Relaxed structures from a DFT study of these cases:
- dicarbonyl(cyclopentadienyl)cobalt adsorbed on a full inhibitor layer of bis(dimethylamino)dimethylsilane (bound by SiMe2(NMe2)2 → SiC6H17N2* + ½ H2; 1.9 per nm²) on bare Ru(0001)
- the reaction CoCp(CO)2 → Co(C5H5)(CO)* + CO* (CoCp(CO)2 = dicarbonyl(cyclopentadienyl)cobalt) at a full inhibitor layer of bis(dimethylamino)dimethylsilane (bound by SiMe2(NMe2)2 → SiC6H17N2* + ½ H2; 1.9 per nm²) on bare Ru(0001)
- the reaction CoCp(CO)2 → CoCp(CO)2* (between the inhibitors; CoCp(CO)2 = dicarbonyl(cyclopentadienyl)cobalt) at a full inhibitor layer of bis(dimethylamino)dimethylsilane (bound by SiMe2(NMe2)2 → SiC6H17N2* + ½ H2; 1.9 per nm²) on bare Ru(0001)
- the reaction CoCp(CO)2 → C7H4CoO2* + H* (by C-H scission; CoCp(CO)2 = dicarbonyl(cyclopentadienyl)cobalt) at a full inhibitor layer of bis(dimethylamino)dimethylsilane (bound by SiMe2(NMe2)2 → SiC6H17N2* + ½ H2; 1.9 per nm²) on bare Ru(0001)
- the reaction [C6H17N2Si]* + CoCp(CO)2 → [C6H17N2Si]Co(C5H5)(CO)* + CO (CoCp(CO)2 = dicarbonyl(cyclopentadienyl)cobalt) at a full inhibitor layer of bis(dimethylamino)dimethylsilane (bound by SiMe2(NMe2)2 → SiC6H17N2* + ½ H2; 1.9 per nm²) on bare Ru(0001)
- dicarbonyl(cyclopentadienyl)cobalt adsorbed on a full inhibitor layer of bis(dimethylamino)dimethylsilane (bound by SiMe2(NMe2)2 → SiC6H17N2* + ½ H2; 1.9 per nm²), less one molecule per cell, on bare Ru(0001)
- the reaction CoCp(CO)2 → Co(C5H5)(CO)* + CO* (CoCp(CO)2 = dicarbonyl(cyclopentadienyl)cobalt) at a full inhibitor layer of bis(dimethylamino)dimethylsilane (bound by SiMe2(NMe2)2 → SiC6H17N2* + ½ H2; 1.9 per nm²), less one molecule per cell, on bare Ru(0001)

They can include metastable forms and reference structures, such as a clean host or a free molecule. Learned potentials proposed many of the starting structures, and made any amorphous part.

A slab (C25CoH56N6O2Ru100Si3), relaxed in r2SCAN+rVV10 with the first 50 atoms held:
193
Lattice="13.485 0 0 -6.7425 11.6784 0 0 0 27.5" pbc="T T F"
Ru 0 1.557 6
Ru 2.697 1.557 6
Ru 5.394 1.557 6
Ru 8.091 1.557 6
Ru 10.788 1.557 6
Ru -1.349 3.893 6
Ru 1.348 3.893 6
Ru 4.045 3.893 6
Ru 6.742 3.893 6
Ru 9.439 3.893 6
Ru -2.697 6.229 6
Ru 0 6.229 6
Ru 2.697 6.229 6
Ru 5.394 6.229 6
Ru 8.091 6.229 6
Ru -4.046 8.564 6
Ru -1.349 8.564 6
Ru 1.348 8.564 6
Ru 4.045 8.564 6
Ru 6.742 8.564 6
Ru -5.394 10.9 6
Ru -2.697 10.9 6
Ru 0 10.9 6
Ru 2.697 10.9 6
Ru 5.394 10.9 6
Ru 1.348 0.779 8.126
Ru 4.045 0.779 8.126
Ru 6.742 0.779 8.126
Ru 9.439 0.779 8.126
Ru 12.136 0.779 8.126
Ru 0 3.114 8.126
Ru 2.697 3.114 8.126
Ru 5.394 3.114 8.126
Ru 8.091 3.114 8.126
Ru 10.788 3.114 8.126
Ru -1.349 5.45 8.126
Ru 1.348 5.45 8.126
Ru 4.045 5.45 8.126
Ru 6.742 5.45 8.126
Ru 9.439 5.45 8.126
Ru -2.697 7.786 8.126
Ru 0 7.786 8.126
Ru 2.697 7.786 8.126
Ru 5.394 7.786 8.126
Ru 8.091 7.786 8.126
Ru -4.046 10.121 8.126
Ru -1.349 10.121 8.126
Ru 1.348 10.121 8.126
Ru 4.045 10.121 8.126
Ru 6.742 10.121 8.126
Ru 8.078 1.553 10.234
Ru 10.796 1.561 10.238
Ru -1.343 3.875 10.242
Ru 9.456 3.881 10.213
Ru 0.014 6.242 10.241
Ru -1.332 8.565 10.21
Ru 4.045 8.565 10.234
Ru 6.751 8.566 10.22
Ru -5.394 10.889 10.248
Ru 5.391 10.907 10.246
Ru 0.001 1.561 10.264
Ru 2.684 1.559 10.254
Ru 5.403 1.567 10.256
Ru 1.34 3.881 10.256
Ru 4.051 3.888 10.258
Ru 6.727 3.886 10.274
Ru -2.705 6.239 10.253
Ru 2.707 6.217 10.251
Ru 5.396 6.224 10.254
Ru 8.092 6.237 10.253
Ru -4.047 8.566 10.279
Ru 1.346 8.568 10.255
Ru -2.684 10.908 10.251
Ru 0.011 10.9 10.267
Ru 2.686 10.902 10.256
Ru 1.344 0.767 12.304
Ru 4.033 0.766 12.279
Ru 6.757 0.778 12.284
Ru 9.438 0.775 12.265
Ru 12.141 0.767 12.292
Ru 2.652 3.102 12.279
Ru 8.1 3.123 12.276
Ru 10.729 3.101 12.312
Ru 6.739 5.432 12.294
Ru -1.328 5.454 12.266
Ru 1.353 5.48 12.261
Ru 9.404 5.455 12.304
Ru 2.685 7.755 12.26
Ru 5.371 7.781 12.303
Ru -1.346 10.108 12.316
Ru 4.053 10.149 12.263
Ru -4.084 10.153 12.324
Ru -0.045 3.13 12.426
Ru 5.369 3.1 12.396
Ru 4.034 5.433 12.353
Ru -2.674 7.786 12.355
Ru 0.001 7.827 12.356
Ru 1.402 10.126 12.39
Ru 6.753 10.157 12.356
Ru 8.159 7.797 12.554
C 9.511 6.876 13.805
C 6.698 8.648 13.875
H -1.817 5.229 14.207
C -0.86 8.737 14.166
H -1.26 9.824 14.202
H 4.435 0.955 14.349
C 10.068 3.159 14.369
H -0.041 5.638 14.404
H 6.544 5.921 14.396
O 5.679 8.135 14.414
H 3.873 10.067 14.43
C 3.784 5.516 14.484
H 3.215 8.4 14.526
Co -5.357 9.587 14.467
H 12.22 0.41 14.632
H 3.157 2.185 14.648
H 9.27 2.444 14.62
H -1.691 8.155 14.596
H 6.686 1.48 14.67
N 5.16 2.891 14.723
N -0.525 3.588 14.685
H 9.704 4.152 14.657
H 2.722 5.347 14.684
N 1.769 9.957 14.702
H 9.23 0.25 14.768
C -0.869 5.016 14.76
H 4.004 6.535 14.819
C 4.155 1.854 14.947
C 3.115 9.415 14.916
O -3.675 6.669 14.959
H 7.228 3.099 15.107
H 1.503 3.949 15.075
H 7.897 4.992 15.132
H 1.565 6.73 15.147
H -3.049 11.067 15.081
H 7.534 0.062 15.227
C 6.429 2.375 15.247
H 1.263 0.529 15.262
C 7.061 5.673 15.34
C 1.772 11.295 15.308
Si 11.521 2.718 15.402
Si 0.473 8.895 15.448
C 0.671 3.401 15.518
C -3.919 10.632 15.53
C 11.956 0.928 15.567
H 0.942 2.349 15.561
Si 4.691 4.41 15.628
C -5.207 11.236 15.643
H 7.486 6.613 15.69
H -1.108 5.336 15.783
H -1.186 11.147 15.926
H 11.12 0.391 16.021
H 4.126 1.519 15.994
C 1.253 7.309 16.013
H 3.39 9.4 15.982
H -3.199 8.598 16.085
C -3.997 9.32 16.056
H 12.81 0.814 16.232
H 6.356 2.109 16.312
N 6.11 5.122 16.267
C 7.406 10.281 16.251
H 6.35 10.395 16.428
H 2.061 11.253 16.37
H 0.503 3.773 16.539
C 8.159 9.105 16.504
H 9.988 4.857 16.561
H 0.533 6.719 16.584
H 2.136 7.463 16.635
H 2.756 3.41 16.881
H 7.775 8.194 16.937
N -0.113 9.631 16.902
C -0.91 10.837 16.933
N 11.318 3.285 17.034
C 3.707 3.874 17.135
C 10.532 4.445 17.408
H -0.358 11.669 17.396
H 7.487 4.037 17.466
C 6.715 4.819 17.544
H -1.836 10.691 17.503
H 3.49 4.761 17.738
H 4.251 3.168 17.769
H -2.318 5.249 17.816
H -0.852 1.894 17.93
H 7.207 5.714 17.946
C -1.474 2.749 18.189
H 9.807 4.183 18.191
H 0.906 8.361 18.241
C 0.339 9.288 18.237
H 5.97 4.495 18.269
H -0.823 3.507 18.652
H 0.973 10.08 18.664
H -0.518 9.161 18.911
H 11.297 2.426 18.959

A slab (C25CoH56N6O2Ru100Si3), relaxed in r2SCAN+rVV10 with the first 50 atoms held:
193
Lattice="13.485 0 0 -6.7425 11.6784 0 0 0 27.5" pbc="T T F"
Ru 0 1.557 6
Ru 2.697 1.557 6
Ru 5.394 1.557 6
Ru 8.091 1.557 6
Ru 10.788 1.557 6
Ru -1.349 3.893 6
Ru 1.348 3.893 6
Ru 4.045 3.893 6
Ru 6.742 3.893 6
Ru 9.439 3.893 6
Ru -2.697 6.229 6
Ru 0 6.229 6
Ru 2.697 6.229 6
Ru 5.394 6.229 6
Ru 8.091 6.229 6
Ru -4.046 8.564 6
Ru -1.349 8.564 6
Ru 1.348 8.564 6
Ru 4.045 8.564 6
Ru 6.742 8.564 6
Ru -5.394 10.9 6
Ru -2.697 10.9 6
Ru 0 10.9 6
Ru 2.697 10.9 6
Ru 5.394 10.9 6
Ru 1.348 0.779 8.126
Ru 4.045 0.779 8.126
Ru 6.742 0.779 8.126
Ru 9.439 0.779 8.126
Ru 12.136 0.779 8.126
Ru 0 3.114 8.126
Ru 2.697 3.114 8.126
Ru 5.394 3.114 8.126
Ru 8.091 3.114 8.126
Ru 10.788 3.114 8.126
Ru -1.349 5.45 8.126
Ru 1.348 5.45 8.126
Ru 4.045 5.45 8.126
Ru 6.742 5.45 8.126
Ru 9.439 5.45 8.126
Ru -2.697 7.786 8.126
Ru 0 7.786 8.126
Ru 2.697 7.786 8.126
Ru 5.394 7.786 8.126
Ru 8.091 7.786 8.126
Ru -4.046 10.121 8.126
Ru -1.349 10.121 8.126
Ru 1.348 10.121 8.126
Ru 4.045 10.121 8.126
Ru 6.742 10.121 8.126
Ru 5.401 1.56 10.249
Ru 8.086 1.557 10.244
Ru 10.787 1.557 10.218
Ru -1.338 3.872 10.244
Ru 4.06 3.878 10.229
Ru 9.452 3.887 10.238
Ru -2.704 6.246 10.245
Ru 0.014 6.235 10.238
Ru -1.331 8.561 10.208
Ru 4.037 8.567 10.247
Ru 6.741 8.57 10.217
Ru 2.684 10.909 10.249
Ru 5.39 10.911 10.242
Ru -0.009 1.563 10.256
Ru 2.696 1.555 10.261
Ru 1.35 3.88 10.268
Ru 6.745 3.895 10.251
Ru 2.694 6.229 10.253
Ru 5.4 6.227 10.258
Ru 8.089 6.243 10.262
Ru -4.046 8.567 10.274
Ru 1.35 8.568 10.258
Ru -5.399 10.881 10.267
Ru -2.689 10.902 10.254
Ru 0.007 10.898 10.265
Ru 4.036 0.744 12.297
Ru 1.34 0.756 12.294
Ru 6.715 0.809 12.286
Ru 9.452 0.832 12.266
Ru 12.133 0.79 12.279
Ru 2.739 3.097 12.314
Ru 8.072 3.107 12.306
Ru 10.808 3.154 12.327
Ru -1.35 5.435 12.265
Ru 4.042 5.416 12.307
Ru 6.747 5.44 12.283
Ru 9.411 5.436 12.323
Ru 1.336 5.484 12.28
Ru -2.686 7.794 12.342
Ru 2.679 7.751 12.278
Ru 5.337 7.758 12.316
Ru -1.353 10.103 12.321
Ru 4.043 10.168 12.278
Ru 0.023 3.115 12.413
Ru 5.41 3.114 12.386
Ru 0.002 7.821 12.356
Ru 1.392 10.144 12.356
Ru 6.745 10.147 12.35
Ru -4.097 10.158 12.354
Ru 8.108 7.776 12.564
C -3.976 7.161 13.828
C 6.574 8.494 13.891
C 4.309 3.853 14.06
C -2.522 4.407 14.056
H -1.821 5.322 14.124
H 4.07 4.985 14.182
C -0.744 8.703 14.203
H 3.312 3.353 14.282
H -1.162 9.776 14.251
H 3.7 10.85 14.291
H 8.235 3.675 14.394
O 5.573 7.951 14.437
H 10.033 4.818 14.471
Co 7.916 9.532 14.493
H 8.585 0.678 14.558
H -1.547 8.096 14.639
N 0.019 3.361 14.713
H 1.703 4.64 14.709
H 3.497 9.105 14.695
N 1.7 10.257 14.666
H 11.429 1.009 14.754
H 0.15 5.482 14.768
H 6.959 0.079 14.913
H 4.081 1.199 14.913
H 0.367 1.322 14.938
H 2.371 7.064 14.859
C 3.144 10.11 14.914
O -3.623 6.971 14.964
H 2.171 0.334 15.105
H 1.808 2.329 15.087
C 0.691 4.604 15.127
C 1.278 11.594 15.115
H 7.518 6.232 15.183
C 0.749 2.255 15.338
Si -1.693 3.372 15.337
Si 0.692 8.918 15.355
C 7.914 3.513 15.462
C 11.249 1.624 15.641
H 7.655 2.461 15.561
H -3.015 9.911 15.597
C -4.897 11.107 15.574
Si 5.201 3.748 15.743
C 1.863 7.514 15.72
H 10.174 1.611 15.835
N 6.81 4.342 15.833
C -4.064 9.978 15.828
C 4.445 1.068 15.94
H 3.42 10.36 15.949
H 6.377 11.38 15.866
H 4.953 0.094 15.979
C 7.26 10.775 15.977
H 8.797 3.742 16.076
C 7.157 5.727 16.083
H -1.707 6.114 16.083
H 8.203 0.061 16.188
H 0.771 4.655 16.222
H 1.304 6.732 16.236
N 5.354 2.122 16.292
H 0.652 2.265 16.436
H 6.289 6.278 16.443
H 2.627 7.863 16.421
C -4.874 8.967 16.411
H 11.753 1.168 16.494
H 4.026 5.815 16.546
C 7.285 9.452 16.489
H 3.584 1.008 16.623
H -4.551 7.976 16.675
H -1.814 8.632 16.713
H 7.953 5.782 16.839
H 6.424 8.885 16.812
N -1.778 4.159 16.875
C 4.168 4.794 16.907
N 0.113 9.458 16.904
H 3.174 4.347 17.008
C -1.705 5.598 17.041
C -1.167 9.074 17.468
H 2.04 10.036 17.541
H 6.48 0.945 17.614
C 5.938 1.9 17.603
H -0.8 5.89 17.595
H -2.571 5.971 17.605
H 6.639 2.698 17.852
H 4.615 4.843 17.904
H -1.691 9.937 17.9
C 1.064 9.776 17.953
H 11.572 2.423 18.069
C -1.801 3.5 18.167
H -1.041 8.331 18.27
H 5.175 1.85 18.395
H 0.719 10.632 18.549
H 1.211 8.932 18.646
H -0.881 3.696 18.737
H 10.844 3.871 18.771

A slab (C25CoH56N6O2Ru100Si3), relaxed in r2SCAN+rVV10 with the first 50 atoms held:
193
Lattice="13.485 0 0 -6.7425 11.6784 0 0 0 27.5" pbc="T T F"
Ru 0 1.557 6
Ru 2.697 1.557 6
Ru 5.394 1.557 6
Ru 8.091 1.557 6
Ru 10.788 1.557 6
Ru -1.349 3.893 6
Ru 1.348 3.893 6
Ru 4.045 3.893 6
Ru 6.742 3.893 6
Ru 9.439 3.893 6
Ru -2.697 6.229 6
Ru 0 6.229 6
Ru 2.697 6.229 6
Ru 5.394 6.229 6
Ru 8.091 6.229 6
Ru -4.046 8.564 6
Ru -1.349 8.564 6
Ru 1.348 8.564 6
Ru 4.045 8.564 6
Ru 6.742 8.564 6
Ru -5.394 10.9 6
Ru -2.697 10.9 6
Ru 0 10.9 6
Ru 2.697 10.9 6
Ru 5.394 10.9 6
Ru 1.348 0.779 8.126
Ru 4.045 0.779 8.126
Ru 6.742 0.779 8.126
Ru 9.439 0.779 8.126
Ru 12.136 0.779 8.126
Ru 0 3.114 8.126
Ru 2.697 3.114 8.126
Ru 5.394 3.114 8.126
Ru 8.091 3.114 8.126
Ru 10.788 3.114 8.126
Ru -1.349 5.45 8.126
Ru 1.348 5.45 8.126
Ru 4.045 5.45 8.126
Ru 6.742 5.45 8.126
Ru 9.439 5.45 8.126
Ru -2.697 7.786 8.126
Ru 0 7.786 8.126
Ru 2.697 7.786 8.126
Ru 5.394 7.786 8.126
Ru 8.091 7.786 8.126
Ru -4.046 10.121 8.126
Ru -1.349 10.121 8.126
Ru 1.348 10.121 8.126
Ru 4.045 10.121 8.126
Ru 6.742 10.121 8.126
Ru 2.686 1.56 10.235
Ru 5.393 1.559 10.236
Ru 8.09 1.56 10.227
Ru 10.804 1.562 10.239
Ru 9.446 3.888 10.247
Ru -0.005 6.226 10.244
Ru -4.062 8.551 10.243
Ru 4.051 8.558 10.238
Ru -5.395 10.903 10.241
Ru -0.01 10.894 10.248
Ru 2.694 10.89 10.234
Ru 5.391 10.907 10.242
Ru -0.008 1.561 10.27
Ru -1.34 3.882 10.253
Ru 1.344 3.889 10.272
Ru 4.055 3.896 10.258
Ru 6.732 3.9 10.269
Ru -2.695 6.224 10.258
Ru 2.715 6.245 10.268
Ru 5.398 6.223 10.251
Ru 8.081 6.233 10.268
Ru -1.347 8.562 10.255
Ru 1.364 8.558 10.258
Ru 6.741 8.552 10.25
Ru -2.697 10.897 10.254
Ru 9.406 0.769 12.244
Ru 6.75 0.749 12.263
Ru 1.37 0.766 12.278
Ru 4.027 0.758 12.269
Ru 2.684 3.082 12.269
Ru 8.103 3.111 12.259
Ru 10.743 3.124 12.334
Ru -1.353 5.447 12.279
Ru 9.44 5.431 12.275
Ru 1.35 5.451 12.266
Ru -2.67 7.791 12.322
Ru 0.026 7.797 12.312
Ru 5.358 7.79 12.312
Ru -4.036 10.147 12.311
Ru -1.331 10.149 12.28
Ru 4.027 10.08 12.267
Ru 6.716 10.145 12.287
Ru 1.345 10.154 12.286
Ru 12.122 0.729 12.361
Ru 0.009 3.1 12.403
Ru 5.394 3.054 12.355
Ru 4.031 5.428 12.353
Ru 6.745 5.461 12.399
Ru 2.657 7.831 12.414
Ru 8.169 7.789 12.447
H 6.761 8.6 13.288
C -4.094 8.39 14.06
C 1.527 7.506 14.264
H 0.403 7.764 14.255
H 1.535 6.4 14.364
H 9.741 0.634 14.478
C 10.415 3.157 14.458
H -1.196 5.012 14.536
C 3.79 5.192 14.48
H 0.645 10.104 14.505
H 3.704 10.687 14.521
N 11.864 0.588 14.617
H 4.335 0.981 14.597
H 6.573 1.006 14.569
N 5.452 2.767 14.586
C -2.87 7.789 14.649
H 3.369 2.456 14.738
H 7.549 2.472 14.698
N -0.176 3.154 14.728
H 2.895 4.612 14.717
N 6.649 5.494 14.701
H -2.649 6.732 14.688
C -4.098 9.733 14.691
H -4.934 10.416 14.664
H 9.496 2.658 14.774
H 5.412 7.228 14.759
H 6.089 10.409 14.828
C 10.539 0.025 14.927
H 10.369 4.174 14.857
H 3.642 6.179 14.924
H 1.39 1.766 14.989
C 6.624 2.007 15.026
H 8.246 4.151 14.979
H 0.502 5.116 15.029
H 8.688 5.856 15.005
H 0.376 0.133 15.129
C 4.293 1.985 15.052
H 7.139 7.506 15.087
Si 11.822 2.28 15.185
Si 5.282 4.449 15.185
C -0.414 4.547 15.154
C 6.303 6.829 15.248
C 7.933 5.129 15.315
C 6.121 11.408 15.281
H 1.785 3.432 15.406
C 1.009 2.672 15.46
C -2.164 8.764 15.463
H 4.304 9.123 15.532
C -2.902 9.953 15.467
C 0.716 10.511 15.523
H 1.309 11.433 15.477
H -0.308 10.802 15.807
H -1.231 8.595 15.98
H -2.653 10.86 15.994
H 3.621 11.646 16.01
H 4.306 1.864 16.146
H 6.639 1.871 16.117
Si 1.781 7.94 16.103
H -0.717 4.611 16.206
H 6.121 6.761 16.327
Co -4.03 8.43 16.29
H 7.873 5.142 16.411
N 1.286 9.562 16.424
H 5.918 11.313 16.354
H 0.795 2.489 16.521
C 4.284 8.86 16.589
H -0.317 6.767 16.77
N 3.367 7.758 16.799
H 5.296 8.581 16.883
C 11.732 2.2 17.067
C 5.344 4.251 17.059
C 0.707 6.804 17.147
H 1.075 5.777 17.204
C 8.191 9.093 17.243
H 4.019 9.757 17.172
H 10.764 1.778 17.35
H 6.101 3.536 17.39
H 4.376 3.895 17.423
C -3.743 7.11 17.359
H -1.721 3.2 17.507
H 12.502 1.598 17.555
H 5.543 5.188 17.575
C 1.339 10.062 17.781
H 1.896 11.01 17.832
O 7.39 9.562 17.932
O -3.536 6.227 18.072
C 3.568 7.13 18.093
H 3.049 6.175 18.158
H 4.635 6.941 18.244
H 0.658 7.19 18.17
H 0.333 10.251 18.184
H 1.837 9.352 18.442
H 3.241 7.754 18.94

A slab (C25CoH56N6O2Ru100Si3), relaxed in r2SCAN+rVV10 with the first 50 atoms held:
193
Lattice="13.485 0 0 -6.7425 11.6784 0 0 0 27.5" pbc="T T F"
Ru 0 1.557 6
Ru 2.697 1.557 6
Ru 5.394 1.557 6
Ru 8.091 1.557 6
Ru 10.788 1.557 6
Ru -1.349 3.893 6
Ru 1.348 3.893 6
Ru 4.045 3.893 6
Ru 6.742 3.893 6
Ru 9.439 3.893 6
Ru -2.697 6.229 6
Ru 0 6.229 6
Ru 2.697 6.229 6
Ru 5.394 6.229 6
Ru 8.091 6.229 6
Ru -4.046 8.564 6
Ru -1.349 8.564 6
Ru 1.348 8.564 6
Ru 4.045 8.564 6
Ru 6.742 8.564 6
Ru -5.394 10.9 6
Ru -2.697 10.9 6
Ru 0 10.9 6
Ru 2.697 10.9 6
Ru 5.394 10.9 6
Ru 1.348 0.779 8.126
Ru 4.045 0.779 8.126
Ru 6.742 0.779 8.126
Ru 9.439 0.779 8.126
Ru 12.136 0.779 8.126
Ru 0 3.114 8.126
Ru 2.697 3.114 8.126
Ru 5.394 3.114 8.126
Ru 8.091 3.114 8.126
Ru 10.788 3.114 8.126
Ru -1.349 5.45 8.126
Ru 1.348 5.45 8.126
Ru 4.045 5.45 8.126
Ru 6.742 5.45 8.126
Ru 9.439 5.45 8.126
Ru -2.697 7.786 8.126
Ru 0 7.786 8.126
Ru 2.697 7.786 8.126
Ru 5.394 7.786 8.126
Ru 8.091 7.786 8.126
Ru -4.046 10.121 8.126
Ru -1.349 10.121 8.126
Ru 1.348 10.121 8.126
Ru 4.045 10.121 8.126
Ru 6.742 10.121 8.126
Ru 2.689 1.561 10.237
Ru 5.395 1.559 10.242
Ru 8.092 1.557 10.227
Ru 10.802 1.562 10.245
Ru -4.061 8.555 10.242
Ru -1.345 8.563 10.248
Ru 1.369 8.551 10.233
Ru -5.392 10.909 10.242
Ru -2.698 10.903 10.249
Ru 2.69 10.901 10.233
Ru -0.009 1.561 10.269
Ru -1.342 3.882 10.254
Ru 1.348 3.891 10.251
Ru 4.058 3.899 10.26
Ru 6.733 3.904 10.264
Ru 9.447 3.89 10.253
Ru -2.697 6.224 10.252
Ru -0.003 6.227 10.257
Ru 2.706 6.235 10.264
Ru 5.4 6.216 10.251
Ru 8.082 6.233 10.267
Ru 4.041 8.549 10.269
Ru 6.747 8.554 10.251
Ru -0.002 10.899 10.252
Ru 5.395 10.909 10.256
Ru 6.748 0.74 12.262
Ru 1.366 0.773 12.278
Ru 4.035 0.77 12.273
Ru 9.412 0.775 12.26
Ru 2.698 3.089 12.265
Ru 5.395 3.067 12.348
Ru 8.103 3.113 12.257
Ru 10.756 3.149 12.33
Ru 4.011 5.445 12.347
Ru 9.437 5.435 12.279
Ru -1.34 5.468 12.274
Ru 1.339 5.451 12.273
Ru -2.676 7.797 12.313
Ru 0.017 7.788 12.321
Ru 5.387 7.782 12.309
Ru -4.038 10.149 12.313
Ru 1.349 10.121 12.31
Ru 4.049 10.108 12.277
Ru 6.727 10.135 12.286
Ru -1.349 10.163 12.275
Ru 12.12 0.759 12.382
Ru 0.022 3.118 12.385
Ru 6.754 5.48 12.389
Ru 2.642 7.811 12.412
Ru 8.152 7.821 12.383
H 5.373 9.381 13.354
C -4.201 8.494 14.043
C 1.427 8.569 14.114
H 0.311 8.246 14.167
H 1.36 9.728 14.156
H 9.667 0.897 14.441
H 7.695 2.965 14.381
C 10.529 3.393 14.452
C 3.735 5.201 14.476
H 7.012 1.337 14.579
N 5.596 2.889 14.581
H 5.228 7.252 14.596
H -5.136 10.483 14.642
H 3.544 10.912 14.599
N 11.786 0.728 14.672
H 4.79 0.957 14.706
H 1.415 1.572 14.741
N -0.024 3.13 14.671
H 2.927 4.494 14.678
N 6.622 5.635 14.669
H -2.678 6.912 14.684
C -2.96 7.957 14.651
C -4.26 9.853 14.651
H 9.597 2.975 14.839
H 10.564 4.434 14.795
H 0.874 5.037 14.845
H -0.885 5.071 14.762
H 6.943 7.715 14.843
C 6.928 2.382 14.904
H 3.442 6.15 14.941
C 10.412 0.26 14.951
H 3.623 2.249 14.999
H 8.607 6.18 15.035
H 5.917 10.519 15.019
C 6.173 6.985 15.086
C 4.644 1.935 15.185
Si 11.889 2.438 15.175
H 1.984 3.16 15.231
H 8.318 4.449 15.173
C -0.033 4.518 15.17
Si 5.285 4.556 15.166
H 0.095 10.842 15.194
H 0.24 0.199 15.334
C 1.142 2.476 15.292
C 7.901 5.423 15.375
C -2.289 8.976 15.437
C -3.078 10.131 15.432
C 5.962 11.528 15.429
H 4.345 9.291 15.517
H -2.869 11.054 15.948
H 10.18 0.277 16.026
H 7.144 2.429 15.983
Si 1.649 8.397 16.002
H -1.357 8.846 15.961
H -0.39 6.932 16.081
H 6.011 7.006 16.171
H 4.818 1.833 16.266
H -0.081 4.536 16.264
Co -4.125 8.573 16.284
C 0.328 10.933 16.258
H 7.455 0.265 16.439
H 0.974 2.248 16.353
H 7.77 5.542 16.458
H 5.691 11.496 16.49
N 3.198 7.978 16.65
C 4.218 9.004 16.561
C 0.473 7.127 16.719
N 1.304 9.962 16.692
H -0.618 10.851 16.822
H 0.962 6.177 16.918
H 5.177 8.632 16.919
C 5.377 4.388 17.044
C 11.826 2.458 17.059
H 3.99 9.91 17.142
C 8.082 9.201 17.245
H 10.925 1.931 17.389
H -1.761 3.484 17.419
H 6.165 3.705 17.373
H 4.43 4.007 17.434
C -3.776 7.289 17.376
H 5.559 5.343 17.536
H 3.033 6.063 17.527
H -0.815 2 17.578
H 0.098 7.502 17.677
C 3.328 7.081 17.789
O 7.267 9.641 17.937
O -3.529 6.433 18.109
H 4.374 7.047 18.098
C 1.543 10.126 18.116
H 1.899 11.143 18.329
H 2.296 9.428 18.476
H 2.744 7.378 18.673
H 0.626 9.975 18.707
